Relaxed surfaces of SrLaNiTaO6 (Cm)

Miller indices refer to the conventional cell with roughly a = 29.6 Å, b = 5.7 Å, c = 8.0 Å, beta = 105.7°. A slab's termination, or an adsorbate's site, needn't be the most stable one. Unless it was free, the lattice is the bulk crystal's, which may come from another functional.

A (31-1) slab (15 La, 15 Ni, 90 O, 15 Sr and 15 Ta atoms, net moment 6 μB), relaxed in r2SCAN+U with the first 69 atoms held:
150
Lattice="9.7186 0 0 1.6275 14.8852 0 0 0 29.9638" pbc="T T F"
Ta 6.514 0.456 12.149
O 1.085 4.846 12.079
O 3.851 10.873 12.178
Sr 8.072 3.508 12.318
O 3.215 3.089 12.455
O 0.578 2.07 12.64
Ni 9.751 6.561 12.577
O 9.224 10.939 12.616
O 6.585 10.065 12.7
La 1.781 9.862 12.807
O 5.929 2.109 12.956
O 8.594 8.198 13.034
Ni 3.287 12.655 13.021
Sr 3.335 0.729 13.308
O 8.139 0.386 13.378
O 7.099 14.257 13.429
Ni 4.898 3.818 13.469
O 4.406 8.311 13.485
O 1.72 7.401 13.558
La 6.491 6.888 13.658
Ta 8.174 9.885 13.938
O 2.688 14.463 13.882
O 3.882 5.573 13.961
La 9.841 12.869 14.21
Ta 9.771 1.16 14.34
O 9.159 5.563 14.294
O 4.913 12.55 14.263
O 2.201 11.592 14.398
O 6.56 4.601 14.45
Sr 1.716 4.32 14.552
O 7.644 11.628 14.743
O 8.687 2.772 14.808
Ta 3.276 7.257 14.76
La 4.848 10.374 14.919
O 9.723 9.871 15.093
O 4.286 2.825 15.168
O 7.014 8.887 15.162
Ni 6.526 13.341 15.205
O 1.635 1.905 15.274
Sr 6.476 1.388 15.427
Ta 8.165 4.614 15.638
O 2.816 9.004 15.626
O 3.763 0.116 15.73
Sr 9.773 7.542 15.885
O 9.238 0.249 15.956
O 4.869 7.232 15.951
O 2.273 6.274 16.127
Ni 1.678 10.636 16.088
O 8.143 13.991 16.195
La 3.258 13.667 16.28
O 7.567 6.256 16.437
Ta 3.278 1.866 16.506
O 10.333 12.283 16.535
Sr 4.836 4.918 16.675
O 9.698 4.499 16.813
Ni 6.516 7.971 16.935
O 7.061 3.48 16.997
O 5.988 12.349 16.973
O 3.349 11.475 17.058
La 8.264 11.272 17.164
O 2.693 3.519 17.314
O 5.359 9.609 17.391
Ni 9.769 14.066 17.379
O 4.903 1.796 17.736
Sr 9.818 2.139 17.666
O 2.236 0.782 17.786
Ni 1.662 5.228 17.827
O 1.17 9.721 17.842
O 8.203 8.812 17.915
O 7.057 9.52 8.343
O 1.436 7.216 8.35
O 3.002 9.678 8.355
La 5.144 8.471 8.585
Ni 6.605 11.289 8.929
O 7.79 6.82 9.122
O 4.959 6.227 9.297
O 5.786 13.07 9.326
O 3.172 13.971 9.316
Ni 8.1 2.667 9.488
O 6.915 4.069 9.482
La 9.807 5.71 9.523
Ta 1.842 8.642 9.475
La 3.256 11.612 9.924
O 2.668 4.226 9.985
O 5.255 10.382 10.046
O 9.772 3.219 10.051
Ta 4.82 14.523 10.059
O 10.677 10.223 10.171
Ta 6.532 5.874 10.271
O 7.949 11.328 10.282
O 2.411 1.433 10.424
Sr 4.797 2.957 10.383
La 8.134 8.994 10.526
O 3.264 8.399 10.688
O 7.606 1.422 10.784
O 10.314 7.62 10.802
O 4.913 0.472 10.893
Ni 9.671 11.915 10.945
Sr 11.325 14.877 11.091
Ta 1.711 3.212 11.221
O 6.164 7.677 11.19
O 8.177 5.773 11.512
Sr 3.338 6.116 11.537
O 8.837 13.621 11.53
O 1.738 12.503 11.635
Ni 4.945 9.268 11.729
O 4.461 13.704 11.679
O 5.571 4.908 11.758
La 6.572 12.276 11.97
La 3.271 8.204 17.951
O 7.635 1.05 18.151
O 10.377 6.997 18.26
Ta 4.977 11.342 18.347
Ta 6.525 2.557 18.707
O 5.84 6.971 18.66
O 1.673 14.032 18.712
La 6.394 14.4 18.666
O 8.522 13.219 18.827
Sr 8.16 5.742 18.89
O 3.281 6.032 18.884
O 4.244 13.009 18.97
O 5.394 4.12 19.082
Ta 9.771 8.627 19.18
La 1.642 11.757 19.257
O 0.884 4.185 19.524
O 6.569 11.305 19.466
Ni 3.424 14.773 19.519
O 3.795 10.293 19.606
O 8.04 3.409 19.687
Sr 3.177 2.793 19.791
O 9.297 10.45 19.767
Sr 6.653 8.833 20.067
O 3.507 0.424 20.211
Ta 4.954 5.897 20.153
O 0.732 1.508 20.269
O 6.068 1.548 20.26
O 1.707 8.503 20.324
Ni 8.389 12.005 20.308
La 8.228 0.06 20.445
O 8.73 7.654 20.4
Ta 9.607 3.093 20.931
Ni 3.358 9.024 20.926
O 6.588 5.593 20.998
Sr 1.687 5.998 20.982
O 4.538 7.629 21.033
O 10.012 12.804 21.045
O 3.929 4.703 21.266
O 8.332 2.091 21.946
Sr 6.284 3.418 21.89
O 0.562 4.211 22.196

A (010) slab (20 La, 20 Ni, 120 O, 20 Sr and 20 Ta atoms, net moment 8 μB), relaxed in r2SCAN+U with the first 80 atoms held:
200
Lattice="7.9374 0 0 0.01 28.3242 0 0 0 26.9098" pbc="T T F"
Sr 4.083 0.004 12.053
O 3.936 2.512 12.053
Ni 5.997 2.893 12.053
Ta 2.06 2.983 12.053
O 0.095 3.336 12.053
Sr 4.029 5.692 12.053
La 0.01 5.756 12.053
O 3.968 8.152 12.053
Ta 2.07 8.521 12.053
Ni 6.017 8.574 12.053
O 0.125 9.074 12.053
La 4.112 11.276 12.053
La 0.013 11.398 12.053
O 4.021 13.818 12.053
Ta 2.031 14.263 12.053
Ta 6.019 14.258 12.053
O 0.019 14.68 12.053
Sr 3.938 17.115 12.053
Sr 0.118 17.199 12.053
O 3.979 19.539 12.053
Ta 2.029 19.93 12.053
Ni 5.995 19.94 12.053
O 0.123 20.437 12.053
La 3.954 22.846 12.053
La 0.198 23.01 12.053
O 4.032 25.119 12.053
Ni 2.041 25.601 12.053
Ni 6.008 25.581 12.053
O 0.05 25.895 12.053
Sr 7.939 28.303 12.053
O 2.302 4.299 13.432
O 1.618 7.195 13.423
O 2.389 9.931 13.422
O 5.686 10.003 13.428
O 1.69 12.837 13.376
O 6.309 12.894 13.388
O 2.29 15.587 13.433
O 5.677 15.648 13.448
O 1.785 18.574 13.447
O 2.438 21.325 13.431
O 6.254 1.425 13.476
O 1.703 1.485 13.461
O 5.749 4.412 13.463
O 6.402 7.163 13.479
O 6.276 18.461 13.478
O 5.592 21.357 13.487
O 6.363 24.093 13.488
O 1.722 24.165 13.482
O 5.663 26.999 13.534
O 2.346 27.056 13.522
Ta 2.045 0.096 14.857
Ta 5.995 0.101 14.857
O 3.983 0.518 14.857
Sr 4.082 3.037 14.857
Sr 7.902 2.953 14.857
O 0.005 5.377 14.857
Ni 2.021 5.777 14.857
Ta 5.992 5.768 14.857
O 4.087 6.275 14.857
La 7.917 8.684 14.857
La 4.161 8.848 14.857
O 0.059 10.957 14.857
Ni 2.034 11.419 14.857
Ni 6.005 11.439 14.857
O 4.014 11.733 14.857
Sr 3.965 14.14 14.857
Sr 0.12 14.166 14.857
O 7.91 16.674 14.857
Ni 2.033 17.055 14.857
Ta 6.033 17.145 14.857
O 4.069 17.498 14.857
Sr 0.066 19.854 14.857
La 3.984 19.918 14.857
O 7.941 22.314 14.857
Ni 2.053 22.736 14.857
Ta 6.044 22.683 14.857
O 4.098 23.236 14.857
La 0.148 25.439 14.857
La 3.987 25.561 14.857
O 0.057 27.98 14.857
O 6.11 1.48 7.909
O 6.24 18.481 7.939
O 6.552 24.217 7.945
O 5.789 4.244 8.031
O 6.234 7.258 8.057
O 5.819 21.23 8.104
O 1.944 1.675 8.172
O 5.925 9.798 8.195
O 5.847 26.798 8.239
O 2.068 26.758 8.261
Ta 5.972 0.152 9.134
Sr 4.115 2.798 9.06
Sr 7.844 2.84 9.099
Ta 6.068 5.663 9.111
O 7.912 16.545 9.134
Ta 6.102 22.891 9.067
Ta 2.003 0.117 9.192
La 7.693 8.696 9.189
O 3.946 11.811 9.182
O 4.05 17.205 9.154
Ta 6.047 17.25 9.234
O 0.121 5.444 9.315
O 4.011 6.207 9.326
La 4.397 8.553 9.271
Ni 5.946 11.334 9.286
Sr 7.81 20.077 9.322
La 4.3 20.182 9.326
O 4.058 23.113 9.271
O 3.984 0.28 9.366
O 0.143 11.209 9.442
Sr 0.032 14.076 9.409
Sr 4 14.089 9.438
Ni 2.023 17.057 9.422
O 0.116 22.387 9.399
Ni 2.067 22.793 9.41
La 7.86 25.756 9.379
O 0.04 28.15 9.429
Ni 2.067 5.769 9.472
Ni 2.085 11.39 9.452
La 4.002 25.81 9.453
O 5.756 15.525 10.48
O 6.178 1.475 10.64
O 1.64 7.272 10.621
O 6.361 7.337 10.591
O 1.798 12.944 10.609
O 6.203 12.946 10.606
O 2.249 15.535 10.552
O 1.712 18.572 10.558
O 2.435 21.24 10.562
O 1.748 24.223 10.583
O 2.34 4.294 10.661
O 2.459 9.934 10.656
O 6.251 18.417 10.653
O 5.65 21.321 10.684
O 6.308 24.029 10.687
O 5.752 27.011 10.746
O 1.726 1.477 10.797
O 5.878 4.63 10.811
O 5.735 10.143 10.82
O 2.344 27.139 10.791
O 6.307 12.977 16.119
O 5.7 15.639 16.113
O 1.914 18.792 16.099
O 1.771 24.305 16.09
O 1.676 7.158 16.226
O 2.335 9.867 16.223
O 1.778 12.848 16.164
O 6.313 18.456 16.249
O 2.278 4.255 16.257
O 6.398 7.078 16.348
O 5.712 10.061 16.326
O 2.214 15.637 16.27
O 5.614 21.434 16.289
O 2.397 21.499 16.319
O 6.433 24.096 16.253
O 2.24 27.108 16.304
O 5.772 27.106 16.3
O 1.783 1.363 16.43
O 6.213 1.373 16.358
O 5.676 4.41 16.352
Ni 6.041 19.931 17.438
Ni 5.987 2.895 17.487
O 4.08 8.225 17.511
Ni 6.031 8.631 17.5
La 0.028 11.648 17.457
La 3.886 11.594 17.531
O 4.003 13.988 17.481
O 0.02 14.442 17.544
O 4.117 25.371 17.468
Ni 6.058 25.552 17.458
Sr 4.006 28.238 17.501
Sr 0.037 28.251 17.472
Sr 3.836 5.915 17.588
La 0.326 6.02 17.584
O 0.085 8.951 17.639
O 4.094 19.607 17.595
O 0.047 20.369 17.584
La 0.434 22.715 17.639
Ni 1.983 25.496 17.624
Ta 2.073 3.087 17.676
Ta 5.976 14.279 17.718
La 3.729 22.858 17.72
O 7.919 25.973 17.728
O 3.939 2.382 17.776
O 0.076 3.043 17.756
Ta 2.128 8.729 17.843
Ta 2.008 14.314 17.776
Sr 0.151 16.96 17.85
Sr 3.88 17.002 17.811
Ta 2.104 19.825 17.799
O 6.032 12.596 18.649
O 1.873 12.636 18.671
O 5.918 15.837 18.738
O 1.961 23.96 18.715
O 1.845 7.067 18.806
O 1.825 18.406 18.879
O 2.27 21.421 18.853
O 2.266 4.318 18.971
O 2.578 10.055 18.965
O 2.146 15.642 19

A (001) slab (10 La, 10 Ni, 60 O, 10 Sr and 10 Ta atoms, net moment 4 μB), relaxed in r2SCAN+U with the first 41 atoms held:
100
Lattice="5.6078 0 0 2.8039 14.7063 0 0 0 30.5808" pbc="T T F"
O 1.423 0.313 12.319
O 4.184 0.313 12.319
La 5.608 7.308 12.305
Ni 2.804 13.537 12.467
O 4.214 12.007 12.638
O 7.002 12.007 12.638
O 5.608 4.489 12.94
La 2.804 4.955 12.911
Ta 5.608 10.767 13.238
Sr 5.608 2.158 13.542
O 2.804 2.484 13.509
Ni 2.804 8.072 14.017
O 4.23 9.534 14.008
O 6.986 9.534 14.008
O 1.429 6.606 14.084
O 4.179 6.606 14.084
Sr 5.608 13.993 14.318
O 2.804 13.659 14.547
Ni 5.608 5.309 14.779
O 5.608 11.669 15.011
La 2.804 11.305 15.117
O 1.469 3.99 15.464
O 4.139 3.99 15.464
O 1.408 1.168 15.597
O 4.199 1.168 15.597
Ta 2.804 2.598 15.552
La 5.608 8.477 15.878
O 2.804 8.141 16.122
Ta 2.804 14.529 16.344
La 2.804 5.873 16.641
O 5.608 6.31 16.566
O 4.183 13.326 16.932
O 7.033 13.326 16.932
O 4.174 10.353 17.053
O 7.042 10.353 17.053
Ni 5.608 11.827 17.06
O 2.804 2.714 17.532
Sr 5.608 3.236 17.49
Ta 2.804 9.198 17.847
O 5.608 0.782 18.024
Sr 2.804 0.315 18.306
O 1.538 1.776 7.891
O 4.07 1.776 7.891
Ta 2.804 0.392 8.033
O 4.194 13.662 7.991
O 7.021 13.662 7.991
O 2.804 5.951 8.492
La 5.608 6.313 8.605
Ta 2.804 12.497 8.808
La 2.804 3.598 8.949
O 5.608 4.235 8.903
O 4.165 11.197 9.298
O 7.051 11.197 9.298
O 4.26 8.21 9.528
O 6.955 8.21 9.528
Ni 5.608 9.762 9.533
Sr 5.608 1.176 9.653
O 2.804 0.486 9.936
Ta 2.804 7.111 10.125
O 2.804 13.378 10.423
Sr 5.608 12.807 10.598
O 1.414 5.797 10.893
O 4.194 5.797 10.893
O 1.486 2.782 10.981
O 4.122 2.782 10.981
Ni 5.608 4.243 10.952
Sr 2.804 10.246 11.222
O 5.608 9.782 11.561
Ta 2.804 1.501 11.71
O 2.804 7.884 11.948
Ni 5.608 6.404 18.614
O 4.183 7.941 18.606
O 7.032 7.941 18.606
O 1.478 4.991 18.671
O 4.13 4.991 18.671
Sr 2.804 12.541 18.978
O 5.608 12.01 19.213
Ta 2.804 3.717 19.389
O 2.804 10.159 19.527
La 5.608 9.681 19.831
O 1.42 2.45 19.911
O 4.188 2.45 19.911
Ni 5.608 1.018 20.072
O 4.215 14.217 20.403
O 7.001 14.217 20.403
La 2.804 6.973 20.473
O 5.608 6.342 20.862
Ta 5.608 12.824 21.071
Sr 5.608 4 21.224
O 2.804 4.546 21.154
O 4.133 8.717 21.542
O 7.082 8.717 21.542
Ni 2.804 10.21 21.529
O 4.147 11.717 21.602
O 7.069 11.717 21.602
Sr 2.804 1.369 21.749
Ni 5.608 7.737 22.073
O 5.608 1.303 22.225
La 2.804 13.795 22.426
O 5.608 13.88 22.728

A (310) slab (15 La, 15 Ni, 90 O, 15 Sr and 15 Ta atoms, net moment 6 μB), relaxed in r2SCAN+U with the first 85 atoms held:
150
Lattice="7.9374 0 0 -3.9637 16.4719 0 0 0 32.2099" pbc="T T F"
O 2.29 15.56 12.144
Ta 2.07 7.326 12.17
Ni 6.017 7.371 12.196
O -2.26 15.605 12.187
O 0.125 7.801 12.452
Sr 0.12 13.611 12.641
Sr 3.965 13.589 12.628
O 6.402 5.43 12.702
O 1.618 5.486 12.67
O 0.005 3.191 12.975
Ni 2.021 3.535 13.179
Ta 5.992 3.527 13.174
O 1.69 11.713 13.236
O -1.628 11.768 13.255
O 4.087 3.963 13.433
O 2.302 1.537 13.65
La 4.112 9.695 13.577
La 0.013 9.8 13.639
O 5.749 1.649 13.68
O -0.027 15.767 13.922
O 2.389 7.84 14.066
O 5.686 7.898 14.108
Ni 2.033 16.095 14.117
Ta -1.904 16.172 14.163
O 0.095 0.004 14.343
O 2.29 14.107 14.591
O -2.26 14.166 14.609
La -0.02 6.035 14.664
La 4.161 6.175 14.747
O 4.021 11.88 14.874
O 1.618 4.022 15.136
O 6.402 4.023 15.071
Ta -1.918 12.259 15.099
Ta 2.031 12.263 15.102
O 0.019 12.621 15.315
Sr 4.029 2.03 15.546
O 1.69 10.361 15.511
La 0.01 2.085 15.579
O -1.628 10.404 15.55
O 0.059 7.988 15.824
O 2.302 0.129 16.02
O 5.749 0.209 16.105
Ni -1.932 8.403 16.07
Ni 2.034 8.386 16.06
O 4.014 8.656 16.22
O 2.389 6.374 16.534
O 5.686 6.439 16.566
Sr 3.938 14.715 16.558
Sr 0.118 14.788 16.601
O 3.968 4.145 16.803
Ta 2.07 4.463 16.991
Ni 6.017 4.508 17.018
O -2.26 12.741 17.009
O 2.29 12.697 16.965
O 0.125 4.937 17.273
Sr 3.965 10.726 17.45
O 1.618 2.623 17.491
O 6.402 2.567 17.524
Sr 0.12 10.748 17.463
O 0.005 0.327 17.796
Ni 2.021 0.672 18.001
Ta 5.992 0.663 17.996
O 1.69 8.849 18.057
O -1.628 8.904 18.076
O 4.087 1.1 18.255
La 4.112 6.831 18.398
La 0.013 6.936 18.46
O -1.661 15.145 18.471
O 1.785 15.257 18.502
O -0.027 12.904 18.743
O 2.389 4.976 18.888
O 5.686 5.035 18.93
Ni 2.033 13.232 18.938
Ta -1.904 13.309 18.984
O 4.069 13.612 19.164
O 2.29 11.243 19.413
O -2.26 11.302 19.43
La -0.02 3.171 19.485
La 4.161 3.311 19.568
O 4.021 9.016 19.696
O 6.402 1.159 19.893
Ta -1.918 9.395 19.921
Ta 2.031 9.399 19.923
O 1.618 1.158 19.957
O 0.019 9.758 20.136
Sr 4.073 0.015 8.159
O -1.453 14.593 8.414
O 1.556 14.568 8.44
O 4.006 2.336 8.915
O 2.155 4.45 9.104
La 0.098 12.848 9.063
Ni 6.072 2.357 9.507
Ta 2.144 2.663 9.515
O 0.129 2.669 9.577
O 2.037 0.545 9.706
O 6.014 0.49 9.78
O 4.045 14.87 10.108
O -1.495 6.579 10.199
La -0.211 8.594 10.189
O 0.197 10.91 10.236
Ta -1.971 15.073 10.179
Ta 2.135 15.067 10.24
O 1.49 6.933 10.347
Sr 4.193 5.157 10.59
O 0.035 15.262 10.555
O -1.658 13.195 10.744
O 1.799 13.178 10.75
La 0.077 4.982 10.788
O 5.738 3.212 11.197
O 2.459 2.895 11.296
Ni 2.104 11.2 11.322
Ni -2.037 11.29 11.341
Sr 0.028 1.024 11.779
Sr 4.116 0.977 11.844
O 2.091 9.283 11.82
O -1.808 9.393 11.752
O 4.013 11.327 11.759
O 3.971 7.036 12.045
O 0.076 5.325 20.337
O 1.946 7.451 20.289
O 6.097 7.493 20.338
Sr 0.011 15.842 20.338
La 4.007 15.84 20.428
Ni 2.008 5.546 20.771
Ni 6.08 5.554 20.801
O -1.621 13.592 20.905
O 1.648 13.786 20.868
O 2.277 3.585 21.268
O 5.799 3.625 21.267
Sr 3.94 11.795 21.356
O 3.994 1.581 21.546
O 4.03 5.739 21.52
Sr 0.145 11.696 21.559
O 2.391 9.836 21.748
O -2.306 9.972 21.751
Ni 6.056 1.705 21.904
Ta 1.886 1.774 21.923
O 0.057 1.884 21.99
Sr 4.025 8.087 22.061
O -1.889 16.288 22.26
O 2.017 16.157 22.405
O 3.993 14.205 22.473
Ta 1.997 14.142 22.636
Ni -1.938 14.423 22.619
La 4.2 3.848 23
O 1.964 12.401 23.214
O 0.067 14.472 23.199
O 2.54 2.193 23.696
La 4.141 0.412 23.814
O 5.433 2.193 23.855

A (71-2) slab (20 La, 20 Ni, 120 O, 20 Sr and 20 Ta atoms, net moment 8 μB), relaxed in r2SCAN+U with the first 80 atoms held:
200
Lattice="13.7402 0 0 -4.5707 16.3163 0 0 0 27.2864" pbc="T T F"
O 6.719 4.793 12.031
O 11.333 8.173 12.045
O 2.06 11.334 11.967
O 6.748 14.599 12.018
O 2.057 1.566 12.05
La 0.009 0.018 12.24
Ni 10.336 0.069 12.248
Ta 1.174 3.322 12.248
Sr 2.276 6.571 12.183
Ta 5.775 6.641 12.246
Sr 9.232 6.704 12.246
La 0.014 9.826 12.228
Ta 10.336 9.848 12.244
Ni 3.464 9.856 12.237
La -2.292 13.16 12.159
La 4.701 13.388 12.229
Ni 3.465 0.05 12.256
Sr 4.58 3.195 12.273
Ta 8.056 3.326 12.264
Sr 11.522 3.267 12.347
Ni -1.113 6.551 12.268
Sr 6.913 9.791 12.296
Ta 1.204 13.062 12.315
Ni 8.061 13.098 12.273
La 2.383 16.281 12.393
O 9.313 1.876 12.478
O 0.197 4.973 12.466
O 4.79 8.278 12.456
O 9.448 11.621 12.532
O 0.271 14.807 12.527
O -0.176 12.12 13.34
O -0.103 2.326 13.377
O 9.175 4.477 13.427
O 4.42 5.601 13.444
O 9.057 8.973 13.443
O 4.609 1.126 13.503
O 0.063 7.76 13.491
O 4.657 11.125 13.453
O 9.243 14.361 13.474
O 4.415 15.419 13.451
O 7.134 2.642 13.816
O 6.859 6.993 13.81
O -2.278 10.3 13.819
O 2.3 13.511 13.843
O 11.486 0.457 13.898
O 2.324 3.742 13.878
O 11.614 5.789 13.893
O 2.463 9.096 13.885
O 7.119 12.439 13.962
O -2.072 15.631 13.966
O 2.142 6.402 14.843
O -2.517 12.943 14.778
O 2.17 16.208 14.83
O 11.22 3.175 14.862
O 6.755 9.782 14.857
Sr 11.439 8.179 14.994
La 9.176 11.435 15.04
Ni -1.113 11.465 15.049
La 6.87 14.769 14.971
La 0.123 14.997 15.04
La 9.171 1.626 15.052
Ni 5.759 1.678 15.06
Ni 12.628 1.659 15.068
Sr 0.003 4.804 15.085
Ta 3.478 4.934 15.076
Ta 10.337 4.931 15.06
Ni 8.049 8.159 15.08
Ta 1.198 8.25 15.058
Sr 4.655 8.313 15.058
Sr 2.335 11.4 15.108
Ta 5.758 11.457 15.055
Ta -3.374 14.671 15.127
Ni 3.484 14.707 15.085
La 2.376 1.573 15.205
Sr 6.944 4.876 15.159
O 0.264 0.1 15.339
O 4.736 3.485 15.289
O 9.36 6.581 15.277
O 0.212 9.887 15.267
O 4.87 13.23 15.343
O 9.029 4.178 8.149
O -0.118 7.697 8.089
O 4.536 11.05 8.096
O 6.922 2.164 8.175
O 0.148 2.61 8.186
O 11.541 5.784 8.203
O 11.445 0.612 8.348
O 2.538 9.17 8.386
O 7.256 12.574 8.46
O 1.926 13.613 8.58
O 4.184 0.711 8.691
Sr 9.299 1.8 9.005
Sr -0.121 5.01 9.146
O -2.447 12.945 9.225
La 0.048 14.685 9.232
Ta 12.656 1.721 9.289
Sr 7.027 4.778 9.339
Ta 10.283 4.995 9.27
O 2.202 6.441 9.31
Ta 1.145 8.16 9.302
O 6.75 9.706 9.257
La 2.456 11.461 9.317
Ta 5.844 11.534 9.302
Ta 5.701 1.665 9.381
Sr 2.143 1.837 9.389
O 11.364 3.203 9.447
O 9.139 6.656 9.541
Sr -2.14 7.886 9.483
La 4.41 8.548 9.531
O 0.297 0.179 9.618
O 4.674 3.33 9.634
Ni -1.065 11.557 9.644
La 9.091 11.811 9.615
Ni 3.296 14.684 9.598
Ni -3.314 14.782 9.614
La 6.76 14.921 9.649
Ni 3.513 5.045 9.732
Ni 8.064 8.296 9.673
O 0.262 10.096 9.699
O 4.871 13.239 9.768
O 1.719 16.185 9.972
O 4.667 15.9 10.381
O 4.832 6.219 10.509
O 9.321 9.522 10.561
O 0.076 2.857 10.726
O 8.949 3.966 10.701
O 4.523 10.621 10.658
O 0.015 12.798 10.693
O 9.109 13.878 10.692
O -0.018 7.494 10.779
O -1.963 15.203 10.932
O 11.892 0.895 11.045
O 11.311 5.552 10.953
O 2.435 8.698 10.974
O 7.031 11.875 11.021
O 6.687 2.189 11.115
O 2.547 4.176 11.128
O -2.081 10.878 11.149
O 7.094 7.526 11.165
O 2.597 14 11.281
O 8.924 3.882 16.058
O -0.248 7.301 16.15
O 9.007 13.638 16.131
O 4.4 0.772 16.24
O 0.433 2.571 16.185
O 4.759 6.128 16.155
O 4.478 10.553 16.227
O 4.724 15.848 16.22
O 0.036 12.765 16.283
O 8.935 9.233 16.497
O -2.324 10.759 16.514
O 11.739 0.758 16.633
O 2.706 4.335 16.744
O 11.401 5.302 16.664
O 2.242 8.528 16.687
O 2.558 13.989 16.674
O -2.308 15.1 16.739
O 6.732 11.85 16.763
O 6.631 2.1 17.06
O 6.566 4.83 17.583
O 11.217 8.093 17.636
Ni 3.396 9.748 17.581
O 2.168 11.274 17.636
Ni 7.981 12.995 17.649
La 4.628 3.122 17.715
O 0.258 5.194 17.735
O 6.736 14.497 17.685
La 2.548 16.184 17.693
Ni -1.043 16.257 17.743
O 9.384 1.664 17.791
Ni 8.114 3.281 17.787
Ni 1.161 3.445 17.786
O 4.726 8.26 17.837
Sr 6.894 9.673 17.8
Ta 10.424 9.91 17.827
La 4.533 13.315 17.828
La 0.011 0.757 17.943
O 2.571 1.663 17.882
Sr -2.039 12.889 17.893
Ta 10.475 0.083 18.002
Ta 5.578 6.446 17.993
Ta -1.022 6.593 17.986
Sr 0.031 9.929 18.028
Ta 1.225 13.057 18.045
O 0.397 14.96 18.037
Sr 9.335 6.31 18.111
Sr 2.228 6.567 18.149
O 9.142 11.421 18.054
O 7.158 7.361 18.506
La 11.298 3.451 18.584
O 4.439 15.43 18.837
O -0.162 2.657 18.92
O 0.174 7.678 18.913
O 9.268 4.163 19.009
O -0.111 12.231 19.02
O 4.365 5.549 19.052
O 11.631 5.766 19.244
O -2.29 10.373 19.228
O 2.614 13.456 19.21
O 11.669 0.672 19.278
